Relaxed crystal structures

NaBaCeBiO6 (F-43m), relaxed in r2SCAN:
{"group": "F-43m", "cell": {"a": 8.59}, "sites": [["Na", "4a", 0, 0, 0], ["Ba", "4b", 0.5, 0.5, 0.5], ["Ce", "4c", 0.25, 0.25, 0.25], ["Bi", "4d", 0.75, 0.75, 0.75], ["O", "24g", 0.5067, 0.25, 0.25]]}

Ba2LaBiO6 (Fm-3m), relaxed in r2SCAN:
{"group": "Fm-3m", "cell": {"a": 8.842}, "sites": [["Ba", "8c", 0.25, 0.25, 0.25], ["La", "4b", 0.5, 0.5, 0.5], ["Bi", "4a", 0, 0, 0], ["O", "24e", 0.2365, 0, 0]]}

Ba2BiNbO6 (Fm-3m), relaxed in r2SCAN:
{"group": "Fm-3m", "cell": {"a": 8.606}, "sites": [["Ba", "8c", 0.25, 0.25, 0.25], ["Nb", "4b", 0.5, 0.5, 0.5], ["Bi", "4a", 0, 0, 0], ["O", "24e", 0.269, 0, 0]]}

CsBaBiThO6 (F-43m), relaxed in r2SCAN:
{"group": "F-43m", "cell": {"a": 8.822}, "sites": [["Cs", "4a", 0, 0, 0], ["Ba", "4b", 0.5, 0.5, 0.5], ["Th", "4c", 0.25, 0.25, 0.25], ["Bi", "4d", 0.75, 0.75, 0.75], ["O", "24g", 0.5096, 0.25, 0.25]]}

CsRaBiThO6 (F-43m), relaxed in r2SCAN:
{"group": "F-43m", "cell": {"a": 8.854}, "sites": [["Cs", "4a", 0, 0, 0], ["Ra", "4b", 0.5, 0.5, 0.5], ["Th", "4c", 0.25, 0.25, 0.25], ["Bi", "4d", 0.75, 0.75, 0.75], ["O", "24g", 0.5094, 0.25, 0.25]]}

Ra2LaBiO6 (Fm-3m), relaxed in r2SCAN:
{"group": "Fm-3m", "cell": {"a": 8.908}, "sites": [["Ra", "8c", 0.25, 0.25, 0.25], ["La", "4b", 0.5, 0.5, 0.5], ["Bi", "4a", 0, 0, 0], ["O", "24e", 0.2363, 0, 0]]}

Ra2LaBiO6 (I4/m), relaxed in r2SCAN:
{"group": "I4/m", "cell": {"a": 6.273, "c": 8.945}, "sites": [["Ra", "4d", 0, 0.5, 0.25], ["La", "2b", 0, 0, 0.5], ["Bi", "2a", 0, 0, 0], ["O", "4e", 0, 0, 0.2363], ["O", "8h", 0.2706, 0.2005, 0]]}

Ra2BiPaO6 (I4/m), relaxed in r2SCAN:
{"group": "I4/m", "cell": {"a": 6.301, "c": 9.078}, "sites": [["Ra", "4d", 0, 0.5, 0.25], ["Bi", "2b", 0, 0, 0.5], ["Pa", "2a", 0, 0, 0], ["O", "4e", 0, 0, 0.24], ["O", "8h", 0.2893, 0.1895, 0]]}

FrRaBiThO6 (F-43m), relaxed in r2SCAN:
{"group": "F-43m", "cell": {"a": 8.888}, "sites": [["Fr", "4a", 0, 0, 0], ["Ra", "4b", 0.5, 0.5, 0.5], ["Th", "4c", 0.25, 0.25, 0.25], ["Bi", "4d", 0.75, 0.75, 0.75], ["O", "24g", 0.5094, 0.25, 0.25]]}

Ra2LaBiO6 (P4/mnc), relaxed in r2SCAN:
{"group": "P4/mnc", "cell": {"a": 6.285, "c": 8.934}, "sites": [["Ra", "4d", 0, 0.5, 0.25], ["La", "2b", 0, 0, 0.5], ["Bi", "2a", 0, 0, 0], ["O", "4e", 0, 0, 0.2363], ["O", "8h", 0.2607, 0.2111, 0]]}

CsRaBiThO6 (P4/nmm), relaxed in r2SCAN:
{"group": "P4/nmm", "origin": 2, "cell": {"a": 6.256, "c": 8.851}, "sites": [["Cs", "2a", 0.75, 0.25, 0], ["Ra", "2b", 0.75, 0.25, 0.5], ["Th", "2c", 0.25, 0.25, 0.2425], ["Bi", "2c", 0.25, 0.25, 0.745], ["O", "2c", 0.25, 0.25, 0.9833], ["O", "2c", 0.25, 0.25, 0.5026], ["O", "8j", 0.5092, 0.5092, 0.2681]]}

FrRaBiThO6 (P4/nmm), relaxed in r2SCAN:
{"group": "P4/nmm", "origin": 2, "cell": {"a": 6.276, "c": 8.876}, "sites": [["Fr", "2a", 0.75, 0.25, 0], ["Ra", "2b", 0.75, 0.25, 0.5], ["Th", "2c", 0.25, 0.25, 0.2435], ["Bi", "2c", 0.25, 0.25, 0.7434], ["O", "2c", 0.25, 0.25, 0.9821], ["O", "2c", 0.25, 0.25, 0.5017], ["O", "8j", 0.5091, 0.5091, 0.2709]]}

FrRaBiThO6 (P42/mmc), relaxed in r2SCAN:
{"group": "P4_2/mmc", "cell": {"a": 6.294, "c": 8.851}, "sites": [["Fr", "2e", 0, 0, 0.25], ["Ra", "2f", 0.5, 0.5, 0.25], ["Bi", "2c", 0, 0.5, 0], ["Th", "2d", 0, 0.5, 0.5], ["O", "4i", 0, 0.5, 0.2407], ["O", "8q", 0.254, 0.2726, 0]]}

Ba2YBiO6 (I4/m), relaxed in r2SCAN:
{"group": "I4/m", "cell": {"a": 6.055, "c": 8.652}, "sites": [["Ba", "4d", 0, 0.5, 0.25], ["Y", "2b", 0, 0, 0.5], ["Bi", "2a", 0, 0, 0], ["O", "4e", 0, 0, 0.2428], ["O", "8h", 0.2801, 0.2044, 0]]}
